Relaxed structures from a DFT study of COOH adsorbed on W(110)

They can include metastable forms and reference structures, such as a clean host or a free molecule. Learned potentials proposed many of the starting structures, and made any amorphous part.

A slab (CHO2W64), relaxed in rev-vdW-DF2 with the first 32 atoms held:
68
Lattice="10.9878 0 0 -3.6626 10.3594 0 0 0 22.5" pbc="T T F"
W 0 0 6
W 2.747 0 6
W 5.494 0 6
W 8.241 0 6
W -0.916 2.59 6
W 1.831 2.59 6
W 4.578 2.59 6
W 7.325 2.59 6
W -1.831 5.18 6
W 0.916 5.18 6
W 3.663 5.18 6
W 6.41 5.18 6
W -2.747 7.769 6
W 0 7.769 6
W 2.747 7.769 6
W 5.494 7.769 6
W 0.916 1.295 8.243
W 3.663 1.295 8.243
W 6.41 1.295 8.243
W 9.156 1.295 8.243
W 0 3.885 8.243
W 2.747 3.885 8.243
W 5.494 3.885 8.243
W 8.241 3.885 8.243
W -0.916 6.475 8.243
W 1.831 6.475 8.243
W 4.578 6.475 8.243
W 7.325 6.475 8.243
W -1.831 9.064 8.243
W 0.916 9.064 8.243
W 3.663 9.064 8.243
W 6.41 9.064 8.243
W 0.896 5.148 10.44
W 8.255 0.006 10.48
W 1.833 2.582 10.482
W 4.577 2.59 10.482
W 7.324 2.597 10.491
W 10.067 2.584 10.491
W 3.654 5.183 10.492
W 6.402 5.187 10.491
W 9.151 5.183 10.492
W -2.744 7.773 10.49
W 0.009 7.758 10.505
W 2.747 7.777 10.5
W 5.489 7.778 10.495
W -0.905 10.349 10.49
W -3.656 10.357 10.489
W 1.839 10.353 10.507
W 0.928 1.294 12.648
W 9.161 1.294 12.65
W 6.42 1.351 12.638
W 0.005 3.893 12.635
W 2.755 3.888 12.649
W 3.687 1.298 12.653
W 5.485 3.911 12.659
W 8.25 3.894 12.66
W 1.815 6.422 12.693
W -0.924 6.476 12.66
W 4.587 6.483 12.678
W 7.313 6.481 12.659
W -1.808 9.06 12.656
W 0.911 9.117 12.725
W 3.703 9.079 12.71
W 6.402 9.067 12.659
C 2.554 7.455 14.374
O 2.336 8.811 14.352
H 3.107 6.118 15.59
O 3.008 7.092 15.592

A slab (CHO2W64), relaxed in rev-vdW-DF2 with the first 32 atoms held:
68
Lattice="10.9878 0 0 -3.6626 10.3594 0 0 0 22.5" pbc="T T F"
W 0 0 6
W 2.747 0 6
W 5.494 0 6
W 8.241 0 6
W -0.916 2.59 6
W 1.831 2.59 6
W 4.578 2.59 6
W 7.325 2.59 6
W -1.831 5.18 6
W 0.916 5.18 6
W 3.663 5.18 6
W 6.41 5.18 6
W -2.747 7.769 6
W 0 7.769 6
W 2.747 7.769 6
W 5.494 7.769 6
W 0.916 1.295 8.243
W 3.663 1.295 8.243
W 6.41 1.295 8.243
W 9.156 1.295 8.243
W 0 3.885 8.243
W 2.747 3.885 8.243
W 5.494 3.885 8.243
W 8.241 3.885 8.243
W -0.916 6.475 8.243
W 1.831 6.475 8.243
W 4.578 6.475 8.243
W 7.325 6.475 8.243
W -1.831 9.064 8.243
W 0.916 9.064 8.243
W 3.663 9.064 8.243
W 6.41 9.064 8.243
W 0.001 -0.001 10.493
W 8.238 0.003 10.492
W 1.822 2.577 10.474
W 4.572 2.587 10.494
W 7.317 2.596 10.49
W 10.068 2.591 10.492
W -1.828 5.18 10.485
W 0.926 5.174 10.5
W 3.667 5.177 10.504
W 6.411 5.186 10.494
W -2.741 7.769 10.49
W 0.008 7.764 10.485
W 2.756 7.762 10.5
W 5.502 7.783 10.475
W -0.913 10.354 10.49
W 1.832 10.356 10.485
W 3.669 1.272 12.649
W 7.349 6.476 12.649
W 0.916 1.296 12.65
W 6.397 1.306 12.661
W 9.158 1.294 12.661
W 2.722 3.815 12.684
W -0.024 3.868 12.653
W 5.486 3.89 12.722
W 8.226 3.893 12.661
W -0.891 6.458 12.653
W 1.819 6.483 12.678
W 4.635 6.522 12.684
W 0.939 9.047 12.653
W -1.824 9.059 12.655
W 3.67 9.092 12.653
W 6.408 9.064 12.65
O 3.133 5.552 14.148
C 4.271 4.751 14.279
O 4.499 4.592 15.604
H 5.295 4.031 15.706

A slab (CHO2W64), relaxed in rev-vdW-DF2 with the first 32 atoms held:
68
Lattice="10.9878 0 0 -3.6626 10.3594 0 0 0 22.5" pbc="T T F"
W 0 0 6
W 2.747 0 6
W 5.494 0 6
W 8.241 0 6
W -0.916 2.59 6
W 1.831 2.59 6
W 4.578 2.59 6
W 7.325 2.59 6
W -1.831 5.18 6
W 0.916 5.18 6
W 3.663 5.18 6
W 6.41 5.18 6
W -2.747 7.769 6
W 0 7.769 6
W 2.747 7.769 6
W 5.494 7.769 6
W 0.916 1.295 8.243
W 3.663 1.295 8.243
W 6.41 1.295 8.243
W 9.156 1.295 8.243
W 0 3.885 8.243
W 2.747 3.885 8.243
W 5.494 3.885 8.243
W 8.241 3.885 8.243
W -0.916 6.475 8.243
W 1.831 6.475 8.243
W 4.578 6.475 8.243
W 7.325 6.475 8.243
W -1.831 9.064 8.243
W 0.916 9.064 8.243
W 3.663 9.064 8.243
W 6.41 9.064 8.243
W -0.935 10.328 10.44
W 5.485 0.003 10.492
W 8.233 0.008 10.491
W 10.982 0.003 10.492
W -0.913 2.593 10.49
W 1.84 2.579 10.505
W 4.578 2.597 10.5
W 7.32 2.598 10.495
W -1.824 5.178 10.489
W 0.926 5.17 10.49
W 3.67 5.173 10.507
W 6.424 5.185 10.48
W 0.002 7.761 10.482
W 2.745 7.77 10.482
W 5.493 7.776 10.491
W 8.236 7.763 10.491
W -0.904 6.474 12.648
W 4.589 6.53 12.638
W -1.827 9.072 12.635
W 0.924 9.068 12.649
W 3.647 1.243 12.693
W 0.907 1.296 12.66
W 6.418 1.303 12.678
W 9.144 1.301 12.659
W 0.023 3.88 12.656
W 2.742 3.938 12.724
W 5.534 3.899 12.71
W 8.232 3.887 12.66
W 1.856 6.478 12.653
W 7.33 6.474 12.65
W 3.654 9.091 12.659
W 6.419 9.073 12.66
C 4.377 2.276 14.377
O 4.165 3.633 14.352
H 4.919 0.938 15.596
O 4.825 1.913 15.597

A slab (CHO2W64), relaxed in rev-vdW-DF2 with the first 32 atoms held:
68
Lattice="10.9878 0 0 -3.6626 10.3594 0 0 0 22.5" pbc="T T F"
W 0 0 6
W 2.747 0 6
W 5.494 0 6
W 8.241 0 6
W -0.916 2.59 6
W 1.831 2.59 6
W 4.578 2.59 6
W 7.325 2.59 6
W -1.831 5.18 6
W 0.916 5.18 6
W 3.663 5.18 6
W 6.41 5.18 6
W -2.747 7.769 6
W 0 7.769 6
W 2.747 7.769 6
W 5.494 7.769 6
W 0.916 1.295 8.243
W 3.663 1.295 8.243
W 6.41 1.295 8.243
W 9.156 1.295 8.243
W 0 3.885 8.243
W 2.747 3.885 8.243
W 5.494 3.885 8.243
W 8.241 3.885 8.243
W -0.916 6.475 8.243
W 1.831 6.475 8.243
W 4.578 6.475 8.243
W 7.325 6.475 8.243
W -1.831 9.064 8.243
W 0.916 9.064 8.243
W 3.663 9.064 8.243
W 6.41 9.064 8.243
W 2.741 0.009 10.486
W 5.495 0 10.492
W 8.242 0 10.486
W -0.914 2.586 10.482
W 1.829 2.592 10.483
W 4.58 2.594 10.492
W 7.321 2.585 10.489
W 0.908 5.186 10.489
W 3.66 5.181 10.49
W 6.408 5.183 10.494
W 9.155 5.159 10.463
W -2.736 7.766 10.507
W -0.011 7.78 10.502
W 2.748 7.768 10.483
W 5.494 7.77 10.484
W -3.65 10.35 10.49
W 0.926 1.298 12.65
W 3.672 1.319 12.642
W 8.242 3.871 12.642
W 7.3 6.457 12.649
W 0.946 9.08 12.633
W 6.405 9.052 12.644
W 6.415 1.304 12.662
W 9.163 1.294 12.652
W -0.005 3.893 12.655
W 2.741 3.892 12.655
W 5.494 3.887 12.664
W -0.912 6.439 12.722
W 1.831 6.479 12.663
W 4.565 6.479 12.659
W 3.665 9.066 12.652
W -1.855 9.114 12.777
C -1.381 7.29 14.635
O -1.468 8.579 14.755
H -1.507 5.69 15.61
O -1.579 6.651 15.795

A slab (CHO2W64), relaxed in rev-vdW-DF2 with the first 32 atoms held:
68
Lattice="10.9878 0 0 -3.6626 10.3594 0 0 0 22.5" pbc="T T F"
W 0 0 6
W 2.747 0 6
W 5.494 0 6
W 8.241 0 6
W -0.916 2.59 6
W 1.831 2.59 6
W 4.578 2.59 6
W 7.325 2.59 6
W -1.831 5.18 6
W 0.916 5.18 6
W 3.663 5.18 6
W 6.41 5.18 6
W -2.747 7.769 6
W 0 7.769 6
W 2.747 7.769 6
W 5.494 7.769 6
W 0.916 1.295 8.243
W 3.663 1.295 8.243
W 6.41 1.295 8.243
W 9.156 1.295 8.243
W 0 3.885 8.243
W 2.747 3.885 8.243
W 5.494 3.885 8.243
W 8.241 3.885 8.243
W -0.916 6.475 8.243
W 1.831 6.475 8.243
W 4.578 6.475 8.243
W 7.325 6.475 8.243
W -1.831 9.064 8.243
W 0.916 9.064 8.243
W 3.663 9.064 8.243
W 6.41 9.064 8.243
W 5.513 0.032 10.44
W 1.833 2.589 10.482
W 4.576 2.598 10.482
W 7.33 2.596 10.491
W 10.073 2.583 10.491
W 0.908 5.186 10.507
W 3.652 5.19 10.49
W 6.403 5.182 10.489
W 9.142 5.175 10.48
W -2.742 7.761 10.495
W 0 7.762 10.5
W 2.738 7.781 10.505
W 5.491 7.766 10.49
W -3.655 10.352 10.491
W -0.907 10.356 10.492
W 4.584 10.356 10.492
W 3.655 1.291 12.649
W 6.405 1.286 12.635
W -0.01 3.829 12.638
W 5.482 3.885 12.648
W 0.924 1.268 12.659
W 9.147 1.286 12.66
W 2.723 3.881 12.653
W 8.236 3.885 12.65
W 1.836 6.421 12.724
W -0.956 6.461 12.71
W 4.555 6.479 12.656
W 7.334 6.473 12.66
W -1.84 9.057 12.678
W 0.931 9.116 12.693
W 3.672 9.063 12.66
W 6.422 9.058 12.659
O 0.414 6.726 14.353
C 0.208 8.084 14.38
O -0.235 8.447 15.601
H -0.326 9.422 15.601
